Relaxed structures from a DFT study of the etch step *InF2 + HCl(g) → *InF2-Cl + H (on 1 O) (HCl splitting its H-Cl bond) on fluorinated bixbyite In2O3(111), with 3.4 bridging F per nm²

They can include metastable forms, forms that only their symmetry keeps from distorting, and reference structures, such as a clean host or a free molecule. Many lattices were held, and may come from another functional. Learned potentials proposed many of the starting structures, and made any amorphous part.

A slab (1 Cl, 12 F, 1 H, 48 In and 66 O atoms), relaxed in r2SCAN+rVV10 with the first 43 atoms held:
128
Lattice="14.3236 0 0 -7.1618 12.4046 0 0 0 25" pbc="T T F"
F 4.151 0.143 6.001
F 12.12 3.526 6
F 5.206 8.733 6
F -0.077 6.39 6.285
F 1.662 9.144 6.285
F -1.592 9.274 6.285
O 3.451 6.006 6.653
O -3.689 6.41 6.653
O 0.23 12.391 6.653
O 8.844 3.03 6.839
O 5.36 3.228 6.839
O 7.274 6.145 6.839
O 10.521 0.148 6.889
O 2.026 3.216 6.889
O 8.93 9.039 6.889
In -1.907 5.341 7.19
In 3.485 8.084 7.189
In -1.586 11.382 7.19
In 3.672 1.929 7.34
In 7.034 1.99 7.258
In 10.812 2.217 7.339
In 9.079 5.097 7.258
In 5.366 5.315 7.258
In 6.993 8.256 7.339
In -0.003 8.269 7.433
In 1.715 5.209 7.535
In -3.512 8.311 7.536
In 1.789 11.287 7.535
In 0.351 2.24 7.654
In -5.401 10.977 7.654
In 5.042 11.591 7.654
O 1.878 0.639 7.798
O 12.827 1.309 7.797
O 6.772 10.455 7.797
O -0.246 4.362 8.107
O 3.502 10.012 8.106
O -3.265 10.432 8.107
O 5.278 0.785 8.201
O 11.001 4.179 8.202
O 5.2 7.438 8.201
O -1.668 7.31 8.318
O 1.661 7.307 8.317
O -0.001 10.191 8.318
O 7.316 2.248 9.336
O 5.444 4.944 9.338
O 8.718 5.215 9.336
O 10.55 1.846 9.541
O 3.48 2.342 9.547
O 7.446 8.216 9.542
O 1.936 4.872 9.715
O -3.913 8.292 9.718
O 1.97 11.645 9.715
O 0.292 2.016 9.844
O -5.562 11.141 9.844
O 5.264 11.646 9.84
In 2.06 0.87 10.169
In 5.424 1.292 10.213
In 12.534 1.351 10.16
In 10.497 4.054 10.216
In 5.56 7.062 10.215
In 6.881 10.181 10.164
In 0.004 4.137 10.327
In -3.583 10.333 10.324
In 3.574 10.335 10.323
In 7.16 4.138 10.382
In 8.758 1.206 10.482
In 3.821 4.215 10.492
In 1.783 6.922 10.482
In 8.896 6.984 10.485
In -2.061 7.396 10.483
In 0.27 10.49 10.483
O -0.295 6.252 10.804
O 1.891 9.024 10.802
O -1.609 9.535 10.808
O -1.924 3.398 10.946
O 5.181 9.037 10.948
O -3.255 12.372 10.938
O 6.874 0.048 11.145
O 10.841 5.934 11.146
O 3.76 6.424 11.148
O 5.602 3.042 11.401
O 8.89 3.335 11.402
O 6.99 6.036 11.404
O 12.632 0.948 12.299
O 1.667 0.959 12.331
O 7.173 10.472 12.316
O 9.124 0.848 12.487
O 0.265 3.928 12.537
O 3.327 4.077 12.499
O 9.025 7.481 12.492
O 3.63 10.658 12.534
O -3.9 10.236 12.552
O -1.873 7.628 12.85
O 0.379 10.209 12.845
O 1.488 6.97 12.851
In -0.348 6.027 13.001
In 2.111 9.086 12.999
In -1.764 9.688 13.004
In -1.705 3.056 13.124
In 5.363 9.393 13.124
In -3.637 12.362 13.106
In 14.306 -0.001 13.161
In 7.337 0.011 13.35
In 3.499 6.046 13.354
In 10.647 6.345 13.351
In 10.841 0.18 13.468
In 1.899 2.918 13.505
In 8.965 2.96 13.491
In 5.252 3.171 13.49
In 7.279 6.283 13.494
In 8.74 9.298 13.477
O -2.02 5.054 13.783
O 3.79 8.126 13.787
O -1.768 11.621 13.789
O 7.062 2.116 13.915
O 8.964 5.056 13.918
O 5.465 5.24 13.92
O 3.689 1.84 14.022
O 10.895 2.253 14.044
O 6.92 8.309 14.054
F -0.012 1.895 14.314
F 5.499 11.504 14.348
F -5.607 11.415 14.42
F 2.166 4.757 14.682
F -4.127 8.154 14.671
F 1.956 11.899 14.666
H 1.741 0.137 16.065
Cl 1.876 1.194 16.788

A slab (1 Cl, 12 F, 1 H, 48 In and 66 O atoms), relaxed in r2SCAN+rVV10 with the first 43 atoms held:
128
Lattice="14.3236 0 0 -7.1618 12.4046 0 0 0 25" pbc="T T F"
F 4.151 0.143 6.001
F 12.12 3.526 6
F 5.206 8.733 6
F -0.077 6.39 6.285
F 1.662 9.144 6.285
F -1.592 9.274 6.285
O 3.451 6.006 6.653
O -3.689 6.41 6.653
O 0.23 12.391 6.653
O 8.844 3.03 6.839
O 5.36 3.228 6.839
O 7.274 6.145 6.839
O 10.521 0.148 6.889
O 2.026 3.216 6.889
O 8.93 9.039 6.889
In -1.907 5.341 7.19
In 3.485 8.084 7.189
In -1.586 11.382 7.19
In 3.672 1.929 7.34
In 7.034 1.99 7.258
In 10.812 2.217 7.339
In 9.079 5.097 7.258
In 5.366 5.315 7.258
In 6.993 8.256 7.339
In -0.003 8.269 7.433
In 1.715 5.209 7.535
In -3.512 8.311 7.536
In 1.789 11.287 7.535
In 0.351 2.24 7.654
In -5.401 10.977 7.654
In 5.042 11.591 7.654
O 1.878 0.639 7.798
O 12.827 1.309 7.797
O 6.772 10.455 7.797
O -0.246 4.362 8.107
O 3.502 10.012 8.106
O -3.265 10.432 8.107
O 5.278 0.785 8.201
O 11.001 4.179 8.202
O 5.2 7.438 8.201
O -1.668 7.31 8.318
O 1.661 7.307 8.317
O -0.001 10.191 8.318
O 7.316 2.248 9.336
O 5.443 4.944 9.337
O 8.718 5.215 9.336
O 10.55 1.846 9.541
O 3.48 2.342 9.547
O 7.446 8.216 9.542
O 1.936 4.872 9.715
O -3.914 8.292 9.718
O 1.97 11.645 9.716
O 0.292 2.016 9.844
O -5.563 11.141 9.844
O 5.264 11.645 9.839
In 2.059 0.871 10.17
In 5.424 1.292 10.213
In 12.534 1.35 10.161
In 10.497 4.053 10.216
In 5.561 7.062 10.215
In 6.881 10.181 10.164
In 0.004 4.137 10.328
In -3.584 10.332 10.324
In 3.574 10.335 10.323
In 7.161 4.137 10.381
In 8.758 1.206 10.483
In 3.821 4.215 10.492
In 1.784 6.922 10.482
In 8.896 6.983 10.486
In -2.061 7.396 10.483
In 0.27 10.49 10.483
O -0.295 6.252 10.804
O 1.891 9.024 10.802
O -1.61 9.535 10.808
O -1.924 3.398 10.948
O 5.181 9.037 10.948
O -3.256 12.371 10.938
O 6.874 0.048 11.146
O 10.841 5.934 11.146
O 3.761 6.425 11.148
O 5.602 3.043 11.4
O 8.89 3.334 11.402
O 6.991 6.035 11.404
O 12.631 0.946 12.299
O 1.666 0.959 12.333
O 7.173 10.471 12.317
O 9.125 0.846 12.487
O 0.266 3.929 12.537
O 3.327 4.078 12.499
O 9.025 7.482 12.492
O 3.63 10.658 12.534
O -3.902 10.236 12.553
O -1.874 7.629 12.85
O 0.379 10.209 12.844
O 1.488 6.971 12.851
In -0.349 6.026 13
In 2.111 9.086 13
In -1.766 9.688 13.005
In -1.704 3.054 13.126
In 5.363 9.392 13.124
In -3.637 12.362 13.105
In 7.144 12.402 13.162
In 7.336 0.01 13.351
In 3.499 6.047 13.354
In 10.647 6.345 13.351
In 10.841 0.179 13.468
In 1.899 2.919 13.506
In 8.966 2.959 13.491
In 5.253 3.171 13.489
In 7.28 6.283 13.493
In 8.739 9.299 13.479
O -2.021 5.054 13.782
O 3.79 8.126 13.788
O -1.768 11.62 13.789
O 7.062 2.116 13.917
O 8.964 5.055 13.916
O 5.466 5.24 13.919
O 3.691 1.84 14.017
O 10.895 2.252 14.046
O 6.919 8.307 14.055
F -0.021 1.897 14.311
F 5.499 11.504 14.35
F -5.611 11.416 14.425
F 2.167 4.756 14.685
F -4.126 8.155 14.672
F 1.956 11.897 14.665
H 1.742 0.173 16.064
Cl 1.893 1.251 16.753

A slab (1 Cl, 12 F, 1 H, 48 In and 66 O atoms), relaxed in r2SCAN+rVV10 with the first 43 atoms held:
128
Lattice="14.3236 0 0 -7.1618 12.4046 0 0 0 25" pbc="T T F"
F 4.151 0.143 6.001
F 12.12 3.526 6
F 5.206 8.733 6
F -0.077 6.39 6.285
F 1.662 9.144 6.285
F -1.592 9.274 6.285
O 3.451 6.006 6.653
O -3.689 6.41 6.653
O 0.23 12.391 6.653
O 8.844 3.03 6.839
O 5.36 3.228 6.839
O 7.274 6.145 6.839
O 10.521 0.148 6.889
O 2.026 3.216 6.889
O 8.93 9.039 6.889
In -1.907 5.341 7.19
In 3.485 8.084 7.189
In -1.586 11.382 7.19
In 3.672 1.929 7.34
In 7.034 1.99 7.258
In 10.812 2.217 7.339
In 9.079 5.097 7.258
In 5.366 5.315 7.258
In 6.993 8.256 7.339
In -0.003 8.269 7.433
In 1.715 5.209 7.535
In -3.512 8.311 7.536
In 1.789 11.287 7.535
In 0.351 2.24 7.654
In -5.401 10.977 7.654
In 5.042 11.591 7.654
O 1.878 0.639 7.798
O 12.827 1.309 7.797
O 6.772 10.455 7.797
O -0.246 4.362 8.107
O 3.502 10.012 8.106
O -3.265 10.432 8.107
O 5.278 0.785 8.201
O 11.001 4.179 8.202
O 5.2 7.438 8.201
O -1.668 7.31 8.318
O 1.661 7.307 8.317
O -0.001 10.191 8.318
O 7.299 2.256 9.335
O 5.406 4.942 9.347
O 8.715 5.223 9.328
O 10.541 1.852 9.535
O 7.445 8.22 9.542
O 3.479 2.345 9.575
O 1.939 4.868 9.736
O -3.912 8.283 9.709
O 1.963 11.661 9.706
O 5.262 11.64 9.825
O 0.293 2.01 9.856
O -5.562 11.157 9.853
In 2.053 0.887 10.215
In 5.41 1.299 10.211
In 12.524 1.346 10.151
In 10.493 4.056 10.213
In 5.548 7.056 10.219
In 6.881 10.184 10.164
In 0.001 4.135 10.332
In -3.578 10.322 10.305
In 3.577 10.344 10.31
In 7.152 4.152 10.354
In 8.748 1.215 10.476
In 1.771 6.932 10.486
In 8.895 6.987 10.482
In -2.058 7.384 10.481
In 0.271 10.499 10.475
In 3.796 4.203 10.57
O -0.307 6.232 10.797
O 1.906 9.043 10.767
O -1.6 9.526 10.789
O -1.928 3.396 10.94
O 5.18 9.03 10.953
O -3.27 12.369 10.951
O 6.853 0.06 11.141
O 10.831 5.934 11.144
O 3.757 6.38 11.183
O 5.593 3.065 11.397
O 8.875 3.344 11.389
O 6.987 6.036 11.4
O 12.611 0.92 12.256
O 7.178 10.507 12.308
O 1.729 1.04 12.448
O 9.107 0.851 12.475
O 0.263 3.934 12.542
O 9.024 7.483 12.489
O -3.883 10.167 12.5
O 3.629 10.678 12.508
O 3.355 4.007 12.663
O 1.471 7.057 12.748
O -1.856 7.612 12.842
O 0.381 10.235 12.811
In -0.31 6.027 13.02
In 2.117 9.128 12.974
In -1.741 9.66 12.988
In -1.732 3.061 13.111
In 5.367 9.429 13.126
In -3.672 12.256 13.086
In -0.014 0.031 13.174
In 7.316 0.02 13.341
In -3.662 6.348 13.349
In 10.835 0.188 13.443
In 3.486 6.107 13.367
In 8.983 2.974 13.477
In 5.377 3.287 13.467
In 7.308 6.327 13.482
In 8.743 9.306 13.47
In 1.799 3.038 13.7
O -2.008 5.061 13.779
O 3.785 8.174 13.791
O -1.781 11.574 13.789
O 7.095 2.143 13.927
O 8.97 5.068 13.911
O 5.481 5.324 13.935
O 4.055 1.699 14.034
O 10.881 2.252 14.031
O 6.925 8.341 14.048
F -0.286 1.863 14.296
F -5.513 11.399 14.334
F 5.494 11.489 14.332
F 1.949 5.169 14.572
F 1.942 11.895 14.643
F -4.117 8.153 14.658
H 3.855 1.662 14.989
Cl 2.051 2.396 16.007
